Relaxed structures: ZnO/Cd0.1875Zn0.8125O on Cd0.1875Zn0.8125O(10−10)

Each layer is strained to the substrate's lattice, and an alloy is one quasirandom cell.

Bulk ZnO, strained in its (10-10) plane (ZnO), relaxed in r2SCAN+rVV10:
{"group": "P2_1", "cell": {"a": 3.186, "b": 5.33, "c": 3.186, "beta": 117.67}, "sites": [["O", "2a", 0.3264, 0.376, 0.6725], ["Zn", "2a", 0.3325, 0.749, 0.6689]]}

A superlattice of the two layers (6 Cd, 64 O and 58 Zn atoms), relaxed in r2SCAN:
128
Lattice="10.66 0 0 0 6.594 0 0 0 22.3073" pbc="T T T"
Zn 3.967 1.679 0.927
O 5.961 1.651 0.863
Zn 9.298 1.651 0.891
Zn 3.967 4.915 0.927
O 5.961 4.942 0.863
Zn 9.298 4.944 0.891
O 0.622 1.652 0.998
O 0.622 4.942 0.998
Zn 1.327 0 1.811
O 3.322 0 1.768
Zn 6.634 0 1.753
O 8.622 0 1.761
Zn 1.319 3.297 1.832
O 3.306 3.297 1.836
Zn 6.637 3.297 1.764
O 8.622 3.297 1.768
Zn 4.005 0 3.639
O 5.994 0 3.632
Zn 9.327 0 3.621
O 6.001 3.297 3.641
Zn 9.316 3.297 3.631
O 0.656 0 3.668
O 0.643 3.297 3.684
Zn 4.015 3.297 3.676
Zn 1.342 1.648 4.515
O 3.335 1.642 4.521
Zn 6.677 1.645 4.519
O 8.66 1.645 4.508
Zn 1.342 4.946 4.515
Zn 6.677 4.949 4.519
O 8.66 4.95 4.508
O 3.335 4.952 4.521
O 6.007 1.649 6.387
Zn 9.335 1.65 6.378
O 0.663 1.65 6.366
Zn 4.02 1.65 6.382
O 0.663 4.944 6.366
Zn 4.02 4.944 6.382
O 6.007 4.945 6.387
Zn 9.335 4.945 6.378
Zn 1.348 0 7.201
O 3.338 0 7.233
Zn 1.349 3.297 7.208
O 3.34 3.297 7.25
Zn 6.683 0 7.265
O 8.665 0 7.251
Zn 6.677 3.297 7.272
O 8.663 3.297 7.255
O 0.662 0 9.039
Zn 4.001 0 9.088
O 5.986 0 9.129
Zn 9.341 0 9.124
O 0.67 3.297 9.054
Zn 3.98 3.297 9.125
O 5.972 3.297 9.134
Zn 9.345 3.297 9.128
Zn 1.327 1.641 9.904
Zn 1.327 4.953 9.904
O 3.329 1.63 9.992
Zn 6.665 1.649 9.998
O 8.638 1.649 9.98
Zn 6.665 4.945 9.998
O 8.638 4.946 9.98
O 3.329 4.964 9.992
O 0.516 1.614 11.669
O 0.516 4.98 11.669
Zn 4.119 1.626 11.808
Zn 4.119 4.97 11.808
Zn 9.234 1.631 11.874
O 6.097 1.65 11.903
O 6.097 4.944 11.903
Zn 9.234 4.965 11.874
O 3.485 3.298 12.603
Cd 1.405 0 12.795
O 3.598 0.001 12.823
O 8.643 0.001 12.848
Cd 1.299 3.297 12.761
Zn 6.729 3.297 12.814
O 8.72 3.298 12.834
Zn 6.648 0 12.86
Zn 9.295 0 14.726
Cd 4.014 3.297 14.704
O 6.202 3.297 14.719
Zn 9.296 3.297 14.744
O 0.603 0 14.814
Zn 4.023 0 14.762
O 6.013 0 14.751
O 0.634 3.297 14.831
O 8.668 1.642 15.645
O 8.668 4.953 15.645
O 3.25 1.537 15.728
Zn 1.258 1.633 15.689
Zn 6.703 1.632 15.652
Zn 1.258 4.961 15.689
Zn 6.703 4.961 15.652
O 3.25 5.057 15.728
Zn 4.086 1.64 17.513
O 6.071 1.644 17.536
O 0.505 1.672 17.472
Zn 9.218 1.661 17.549
O 0.505 4.921 17.472
O 6.071 4.949 17.536
Zn 9.218 4.933 17.549
Zn 4.086 4.954 17.513
O 3.49 0 18.387
Zn 6.693 0 18.471
O 8.683 0 18.507
O 3.593 3.297 18.489
Zn 6.625 3.297 18.502
O 8.616 3.297 18.512
Cd 1.31 -0.001 18.563
Cd 1.402 3.297 18.572
Zn 9.261 0 20.411
Zn 4.029 3.297 20.43
O 6.016 3.296 20.4
Zn 9.261 3.297 20.386
O 6.221 6.593 20.387
Cd 4.041 0 20.487
O 0.562 3.296 20.584
O 0.595 6.593 20.628
Zn 6.696 1.671 21.325
O 8.666 1.658 21.323
Zn 6.696 4.921 21.325
O 8.666 4.936 21.323
Zn 1.251 1.671 21.442
O 3.228 1.788 21.403
O 3.229 4.806 21.403
Zn 1.251 4.921 21.442
